Relaxed structures from a DFT study of the reaction O-H* + Zr(NMe2)4 → O-Zr(NMe2)3* + HNMe2 (first ligand exchange) on hydroxylated monoclinic ZrO2(-111), with 4.5 bridging OH per nm²

They can include metastable forms and reference structures, such as a clean host or a free molecule. Learned potentials proposed many of the starting structures, and made any amorphous part.

A slab (C6H29N3O78Zr37), relaxed in r2SCAN+rVV10 with the first 45 atoms held:
153
Lattice="11.9703 0 0 -4.9808 11.1149 0 0 0 30" pbc="T T F"
H 0.136 2.003 6.001
H 6.455 5.707 6.001
H 0.808 9.414 6
H 7.439 2.711 6.131
H 1.79 6.416 6.131
H -3.862 10.115 6.135
O -0.314 2.757 6.399
O 6.005 6.461 6.4
O 0.357 10.167 6.4
O 7.946 3.331 6.665
O 2.297 7.037 6.664
O -3.355 10.739 6.665
O 10.665 0.424 7.316
O 5.014 4.129 7.315
O -0.636 7.834 7.316
O 4.149 0.677 7.63
O 8.146 0.699 7.563
Zr 9.684 2.355 7.648
O -1.501 4.382 7.631
O 2.496 4.404 7.561
Zr 4.033 6.059 7.648
O -3.155 8.109 7.562
O 4.819 8.087 7.63
Zr -1.617 9.764 7.648
Zr 3.741 2.632 8.046
Zr -1.91 6.337 8.046
Zr 4.411 10.042 8.046
Zr 6.226 0.108 8.101
Zr 0.575 3.813 8.1
Zr 6.894 7.518 8.101
O 1.751 2.014 8.175
O 8.07 5.719 8.178
O 2.42 9.424 8.178
Zr 0.501 0.4 8.405
Zr 6.821 4.106 8.405
Zr 1.17 7.811 8.405
O 5.89 2.14 8.743
O 0.24 5.845 8.743
O 6.559 9.55 8.743
O -0.659 2.231 9.026
O 5.661 5.936 9.027
O 0.01 9.641 9.027
O 8.57 3.07 9.241
O 2.919 6.775 9.241
O -2.731 10.48 9.241
O 3.781 2.999 10.007
O -1.841 6.707 9.994
O 4.467 10.434 9.973
O 6.663 0.198 10.305
O 1.05 3.898 10.339
O 7.349 7.578 10.301
O 0.252 0.32 10.534
O 6.562 4.023 10.54
O 0.917 7.719 10.552
Zr 6.226 9.433 10.843
Zr 5.521 2.046 10.878
Zr -0.073 5.731 10.86
O -1.398 4.179 11.021
O 4.918 7.886 11.049
O 4.238 0.453 11.079
Zr -0.261 2.331 11.118
Zr 8.62 3.565 11.249
Zr 6.037 6.031 11.169
Zr 0.413 9.739 11.156
Zr 2.965 7.281 11.28
Zr -2.684 10.926 11.273
O 9.748 1.759 11.418
O 4.072 5.443 11.405
O -1.551 9.117 11.429
Zr 8.421 0.166 11.543
Zr -2.877 7.549 11.574
Zr 2.817 3.853 11.659
O 1.795 1.834 11.918
O 8.104 5.568 11.894
O 2.466 9.316 11.884
O 7.296 2.002 12.08
O -4.019 9.366 12.055
O 1.657 5.704 12.154
O 5.245 10.422 12.398
O 4.572 2.925 12.504
O -1.088 6.587 12.48
O -0.18 2.849 13.132
O 6.059 6.421 13.184
O 0.456 10.19 13.169
O 8.953 3.657 13.436
O 3.31 7.409 13.416
O -2.461 10.955 13.472
O 8.152 0.102 13.657
O -3.205 7.426 13.674
O 2.431 3.742 13.775
Zr 1.519 1.726 14.039
Zr 7.791 5.487 14.053
Zr 2.141 9.286 14.15
Zr 7.773 2.076 14.259
Zr 2.133 5.838 14.335
Zr -1.082 6.985 14.422
O 0.908 7.635 14.382
O 6.29 8.876 14.404
Zr -3.677 9.374 14.36
Zr 5.224 10.721 14.351
O 0.24 0.165 14.535
O 6.617 3.864 14.454
Zr 4.565 3.278 14.579
Zr -1.213 3.61 14.635
Zr -0.71 10.85 14.713
O 5.787 1.463 14.771
O 0.196 5.235 14.844
O 4.172 5.268 14.787
Zr 4.939 7.298 14.756
O 9.825 1.715 14.92
O -1.557 8.961 14.897
O 3.283 1.639 15.046
O -2.328 5.409 15.129
O 3.984 9.276 15.187
O 0.411 2.659 15.746
O 6.748 6.485 15.715
O 1.213 10.274 15.705
O 3.038 6.895 16.057
H 7.317 7.183 16.099
H 0.927 3.359 16.161
O 7.776 1.848 16.392
O -3.811 8.924 16.358
H 2.603 7.648 16.474
H 8.657 1.732 16.758
H 7.344 9.172 16.804
Zr 5.938 0.936 16.923
H 2.288 1.041 17.038
N 4.947 3.021 16.961
H 2.845 2.81 17.098
H 6.9 3.867 17.12
N -0.981 10.893 17.054
H 0.204 9.147 17.33
H 3.456 4.451 17.419
H 5.586 4.988 17.443
H -1.551 8.915 17.53
C 3.651 3.377 17.555
C 5.918 3.953 17.576
C 2.751 0.274 17.65
C -0.711 9.595 17.712
H -2.94 10.565 17.743
H 3.72 10.763 18.232
H 3.619 3.182 18.638
N 6.831 0.441 18.69
H 2.915 0.689 18.656
H 6.013 3.773 18.659
H -0.608 9.727 18.798
C 3.142 11.083 19.104
H 5.023 1.257 19.392
H 8.697 0.742 19.637
C 5.979 0.864 19.779
H 3.063 10.218 19.777
H 6.43 1.668 20.38
H 5.722 0.035 20.454
